Relaxed point defects in Hf2ON2 (P1)

Each is one defect in a periodic cell, named by the atoms that it adds and removes. Nearby atoms may have rearranged, and its site needn't be the most stable one. Unless it was free, the lattice is the bulk crystal's, which may come from another functional.

One interstitial Si atom (Hf32N32O16Si, charge +2), loosely relaxed in r2SCAN:
81
Lattice="5.7817 -4.076 7.1268 5.7941 8.2042 0.0006 -5.789 4.1298 7.1288" pbc="T T T"
Si 1.621 2.128 0.443
Hf 2.578 4.616 0.578
Hf 5.383 5.46 1.845
O 4.784 7.618 1.83
N 2.096 2.878 1.921
Hf 3.049 0.929 2.437
N 3.302 5.359 2.382
N 0.417 4.5 3.608
Hf 2.885 10.195 3.582
N -0.745 1.969 3.7
N 6.172 6.057 3.664
Hf 2.469 4.012 3.843
Hf 5.329 8.084 3.893
O 1.669 0.306 3.964
N 3.132 8.171 4.024
O 3.729 2.171 4.068
Hf -0.407 6.393 4.09
Hf 8.188 6.377 4.103
Hf -0.337 3.35 5.3
Hf 8.276 3.41 5.323
N 3.362 5.21 5.32
O -2.651 3.1 5.39
O 6.025 3.143 5.39
O 3.618 -0.701 5.512
Hf 5.494 5.354 5.628
O 0.783 7.479 5.563
N 1.641 3.068 5.687
Hf 2.613 1.227 5.772
Hf -0.227 9.462 5.756
Hf 5.665 -1.057 5.914
N -0.949 5.317 5.928
N 7.633 5.352 5.925
Hf 2.915 7.229 5.876
N 5.061 7.4 5.874
Hf 2.871 4.144 7.123
Hf 11.465 4.166 7.105
N 1.611 0.202 7.244
N -1.215 8.383 7.245
N 3.639 2.109 7.34
O -0.74 2.444 7.258
O 7.928 2.52 7.258
Hf 2.595 -1.661 7.386
Hf -0.119 6.556 7.394
N 0.777 10.386 7.355
O 4.481 -2.269 7.464
N 6.033 0.407 7.482
Hf -2.942 2.486 7.495
Hf 5.681 2.523 7.462
N 3.127 8.616 7.519
N -3.579 4.647 7.592
N 4.902 4.561 7.562
O 1.959 6.045 7.59
Hf 5.333 8.498 7.711
Hf 2.438 1.348 8.934
N -0.769 5.297 8.944
N 7.746 5.348 8.946
O 1.922 3.528 8.991
Hf 5.545 -0.82 9.148
N 4.79 7.019 9.142
Hf 2.742 7.377 9.226
O 3.405 -0.497 9.291
Hf -0.242 3.208 9.272
Hf 8.356 3.304 9.284
O 0.52 7.686 9.298
N 6.295 3.013 9.44
Hf 5.702 5.129 9.404
N 0.406 1.219 9.526
N -2.345 2.999 9.464
N 3.316 1.981 10.783
Hf 0.056 6.114 10.751
N 3.265 8.658 10.804
N 2.175 6.056 10.911
Hf 5.328 8.11 10.976
Hf 2.416 3.961 11.087
O 4.564 4.421 11.123
N 0.294 4.035 11.201
O 6.59 6.328 11.212
N 0.521 1.075 12.454
Hf 2.733 1.086 12.533
N 4.493 7.184 12.859
N 2.226 3.096 13.254

One interstitial Si atom (Hf32N32O16Si, charge +4), loosely relaxed in r2SCAN:
81
Lattice="5.7817 -4.076 7.1268 5.7941 8.2042 0.0006 -5.789 4.1298 7.1288" pbc="T T T"
Hf 2.545 4.182 0.52
Hf 5.424 5.425 1.784
O 4.785 7.552 1.771
N 1.946 2.8 2.025
Hf -0.151 2.99 2.117
Hf 2.911 0.938 2.251
Si 1.051 5.424 2.309
N 2.812 5.388 2.403
N 6.186 6.036 3.639
Hf 2.884 10.241 3.629
N 0.413 4.594 3.655
N -0.72 1.97 3.823
O 1.695 0.28 3.947
Hf 5.36 8.06 3.925
Hf 2.56 3.85 3.988
N 3.168 8.178 3.964
O 3.746 2.133 4.08
Hf 8.233 6.369 4.073
Hf -0.576 6.478 4.24
O 6.016 3.179 5.314
Hf 8.311 3.374 5.313
N 3.436 5.166 5.317
O -2.655 3.174 5.391
Hf -0.386 3.388 5.376
O 3.7 -0.727 5.567
Hf -3.152 5.293 5.646
Hf 5.566 5.38 5.612
O 0.784 7.506 5.582
N 1.631 3.048 5.704
Hf -0.253 9.448 5.74
Hf 5.804 -1.086 5.771
Hf 2.626 1.172 5.751
Hf 2.925 7.223 5.837
N 5.088 7.395 5.849
N 7.719 5.361 5.942
N -0.984 5.369 5.971
Hf 2.892 4.13 7.132
N 1.663 0.123 7.244
O -0.742 2.431 7.218
O 7.926 2.523 7.192
N 3.687 2.079 7.288
Hf 5.671 2.621 7.289
N -1.211 8.355 7.317
Hf 2.763 -1.615 7.367
Hf -0.059 6.555 7.43
N 0.776 10.275 7.372
Hf -2.941 2.47 7.473
N 3.165 8.572 7.473
O 4.925 -2.151 7.586
N -3.748 4.523 7.557
N 4.954 4.548 7.579
O 1.995 6.025 7.564
Hf 5.36 8.473 7.697
N 6.164 0.61 7.989
O 1.92 3.493 8.926
N -0.826 5.312 8.897
N 7.781 5.387 8.909
Hf 2.474 1.324 8.966
Hf 8.509 3.458 9.127
N 4.826 6.996 9.141
Hf -0.283 3.206 9.229
Hf 2.771 7.376 9.212
O 3.453 -0.554 9.294
O 0.546 7.689 9.272
N -2.35 2.971 9.424
Hf 5.748 5.162 9.402
N 0.423 1.211 9.486
N 6.326 2.966 9.48
Hf 0.026 6.108 10.686
N 3.264 1.966 10.823
N 3.302 8.652 10.776
N 2.155 6.074 10.856
Hf 5.337 8.118 10.946
Hf 2.399 3.993 10.99
N 0.246 4.042 11.117
O 4.567 4.425 11.105
O 6.605 6.294 11.225
N 0.484 1.133 12.438
N 4.543 7.186 12.837
N 2.101 3.312 13.003
Hf 5.804 8.235 14.226

One interstitial Si atom (Hf32N32O16Si), loosely relaxed in r2SCAN:
81
Lattice="5.7817 -4.076 7.1268 5.7941 8.2042 0.0006 -5.789 4.1298 7.1288" pbc="T T T"
Hf 0.213 0.099 0.229
Hf 2.454 4.353 0.58
O 4.665 7.537 1.734
Hf 5.315 5.477 1.824
N 1.953 2.931 2.055
Hf -0.115 3.109 2.116
Hf 2.582 7.292 2.14
N 3.281 5.298 2.393
Hf 2.53 0.991 2.473
Hf 5.726 1.999 3.576
N 6.199 6.007 3.631
Hf 2.903 10.189 3.612
N 0.365 4.502 3.743
Hf 5.382 8.085 3.739
N -0.755 1.957 3.814
Hf 2.418 4.006 3.882
N 3.16 8.134 3.994
O 3.645 2.103 4.095
Hf 8.214 6.349 4.124
Hf -0.433 6.392 4.087
O 1.643 0.239 4.196
N 3.404 5.177 5.343
O 5.987 3.088 5.371
O -2.643 3.15 5.365
Hf -0.383 3.288 5.381
Hf 8.289 3.359 5.358
O 0.816 7.486 5.548
O 3.694 -0.749 5.558
Hf 5.533 5.332 5.617
Hf -0.258 9.567 5.746
Hf 2.633 1.197 5.817
N 1.639 3.039 5.757
Hf 2.985 7.198 5.834
N 5.113 7.34 5.829
Hf 5.786 -0.946 5.859
N 7.695 5.32 5.963
N -1.011 5.475 6.045
O -0.632 1.988 7.114
Hf 2.894 4.121 7.134
N -1.216 8.439 7.228
N 1.708 0.058 7.296
O 7.898 2.411 7.254
Hf 2.799 -1.704 7.41
N 3.658 2.083 7.386
Hf 0.041 6.828 7.394
N 0.846 10.393 7.359
N 6.053 0.354 7.511
Hf -2.845 2.379 7.452
Hf 5.704 2.471 7.482
N -3.392 4.727 7.454
Si -1.632 4.703 7.456
N 3.133 8.505 7.503
O 4.85 -2.143 7.595
N 4.953 4.535 7.569
O 2.01 6.019 7.607
Hf 5.42 8.302 7.68
N -0.976 5.506 8.822
O 1.85 3.508 8.918
N 7.804 5.313 8.928
Hf 2.455 1.298 8.963
Hf -0.317 3.135 9.216
N 4.792 6.961 9.235
O 3.42 -0.55 9.33
Hf 2.78 7.36 9.254
O 0.53 7.703 9.263
Hf 5.759 5.103 9.398
N -2.397 3.013 9.458
N 6.28 2.977 9.46
N 0.417 1.195 9.554
N 3.34 1.992 10.735
N 3.282 8.647 10.816
N 2.098 6.101 10.877
Hf 2.422 4.051 10.965
Hf 5.32 8.125 11.03
N 0.199 4.083 11.066
O 4.573 4.46 11.101
O 6.621 6.343 11.229
N 0.471 1.143 12.544
Hf 2.504 1.342 12.538
N 2.174 3.364 12.92
N 4.498 7.218 12.88

One interstitial Si atom (Hf32N32O16Si, charge +1, atomic moments summing to 0.6 μB), loosely relaxed in r2SCAN:
81
Lattice="5.7817 -4.076 7.1268 5.7941 8.2042 0.0006 -5.789 4.1298 7.1288" pbc="T T T"
Si 1.629 2.112 0.47
Hf 5.369 5.448 1.837
O 4.783 7.624 1.839
N 2.098 2.867 1.935
Hf 2.562 7.37 2.168
N 3.284 5.361 2.343
Hf 3.056 0.912 2.444
N 0.409 4.508 3.605
Hf 2.882 10.198 3.585
N -0.739 1.97 3.699
N 6.171 6.05 3.66
Hf 2.468 4.013 3.81
Hf 5.331 8.083 3.892
O 1.669 0.296 3.97
N 3.139 8.182 4.031
O 3.736 2.16 4.066
Hf -0.418 6.394 4.091
Hf 8.19 6.354 4.105
Hf -0.336 3.347 5.303
Hf 8.277 3.331 5.318
N 3.367 5.207 5.298
O -2.65 3.096 5.396
O 6.032 3.122 5.384
O 3.62 -0.709 5.511
Hf 5.497 5.348 5.62
O 0.782 7.472 5.553
N 1.646 3.061 5.665
Hf 2.62 1.224 5.767
Hf -0.274 9.455 5.759
Hf 5.66 -1.068 5.928
N -0.953 5.309 5.925
N 7.635 5.332 5.925
Hf 2.916 7.228 5.871
N 5.072 7.391 5.874
Hf 2.865 4.134 7.112
Hf 11.466 4.156 7.117
N 1.615 0.206 7.248
N 3.65 2.106 7.328
O -0.735 2.443 7.258
O 7.912 2.615 7.31
N -1.196 8.356 7.261
Hf 2.587 -1.669 7.382
Hf -0.111 6.549 7.389
N 0.771 10.378 7.359
O 4.477 -2.266 7.47
N 6.049 0.418 7.481
Hf -2.944 2.483 7.502
Hf 5.682 2.538 7.465
N 3.135 8.62 7.49
Hf 8.342 0.579 7.592
N -3.595 4.624 7.609
N 4.903 4.564 7.558
O 1.965 6.054 7.562
Hf 5.334 8.503 7.708
Hf 2.435 1.388 8.945
O 1.861 3.503 8.876
N -0.765 5.291 8.943
N 7.741 5.36 8.954
N 4.795 7.026 9.135
Hf 5.549 -0.814 9.15
Hf 2.741 7.388 9.215
O 3.413 -0.477 9.305
Hf -0.202 3.211 9.286
O 0.521 7.695 9.288
N 6.281 3.021 9.449
Hf 5.7 5.137 9.406
N 0.407 1.212 9.534
N -2.341 2.987 9.47
Hf 0.07 6.106 10.734
N 3.29 2.039 10.799
N 2.167 6.083 10.807
N 3.263 8.644 10.811
Hf 5.324 8.11 10.981
O 4.586 4.438 11.124
N 0.321 4.034 11.224
O 6.589 6.336 11.216
Hf 2.455 4.043 11.323
N 0.515 1.074 12.458
Hf 2.715 1.082 12.531
N 4.503 7.199 12.865
N 2.231 3.033 13.296

One interstitial Si atom (Hf32N32O16Si, charge +3, atomic moments summing to 0.7 μB), loosely relaxed in r2SCAN:
81
Lattice="5.7817 -4.076 7.1268 5.7941 8.2042 0.0006 -5.789 4.1298 7.1288" pbc="T T T"
Hf 2.454 4.344 0.556
Hf 5.516 5.332 1.616
O 4.842 7.596 1.812
N 1.91 2.884 2.013
Hf -0.166 3.264 2.083
Hf 2.883 0.978 2.253
N 3.403 5.268 2.483
Hf 5.782 2.008 3.609
Hf -2.911 2.081 3.618
N 0.378 4.522 3.675
N 5.962 5.824 3.739
N -0.774 2.007 3.762
O 1.622 0.233 3.938
Hf 2.333 3.813 3.859
Si 4.204 5.841 3.861
Hf 5.298 8.16 3.914
O 3.683 2.115 4.079
Hf -0.45 6.391 4.093
Hf 8.214 6.392 4.111
N 3.019 8.274 4.052
N 3.495 5.145 5.236
Hf 8.304 3.362 5.337
O -2.654 3.191 5.394
Hf -0.423 3.401 5.353
O 3.67 -0.739 5.517
O 6.049 3.166 5.473
O 0.783 7.482 5.55
N 1.617 3.045 5.717
Hf 2.627 1.198 5.771
Hf 5.818 -0.976 5.854
Hf 2.899 7.338 5.944
N 5.075 7.4 5.897
Hf 5.717 5.344 5.963
N -0.981 5.365 5.952
N 7.762 5.368 5.977
Hf 2.876 4.092 7.137
N -1.21 8.359 7.239
N 1.653 0.122 7.251
N 3.651 2.082 7.336
O 7.971 2.42 7.307
O -0.755 2.458 7.255
N 0.818 10.308 7.252
Hf 2.828 -1.593 7.42
Hf -0.09 6.541 7.37
N 6.05 0.389 7.503
Hf -2.934 2.539 7.453
Hf 5.718 2.462 7.504
O 2.015 6.029 7.509
N 3.145 8.623 7.527
O 4.883 -2.152 7.588
N -3.735 4.56 7.567
N 4.883 4.541 7.655
Hf 5.366 8.517 7.729
O 1.892 3.54 8.911
N -0.85 5.347 8.921
N 7.815 5.369 8.895
Hf 2.44 1.366 8.979
N 4.828 7.033 9.148
Hf 8.361 3.384 9.215
Hf 2.781 7.366 9.247
O 0.591 7.669 9.218
O 3.424 -0.494 9.261
Hf -0.304 3.253 9.268
N 0.4 1.258 9.513
N -2.388 3.001 9.466
N 6.343 3.027 9.459
Hf 5.757 5.158 9.451
N 3.294 1.988 10.789
N 3.263 8.668 10.807
N 2.143 6.105 10.887
Hf 2.431 4.007 11.02
Hf 5.343 8.171 10.987
N 0.255 4.1 11.136
O 4.568 4.446 11.087
O 6.578 6.363 11.184
N 0.504 1.157 12.467
Hf 2.638 1.299 12.769
Hf 5.513 5.383 12.797
N 4.519 7.2 12.843
N 2.195 3.355 13.009
Hf 0.003 0.077 14.241
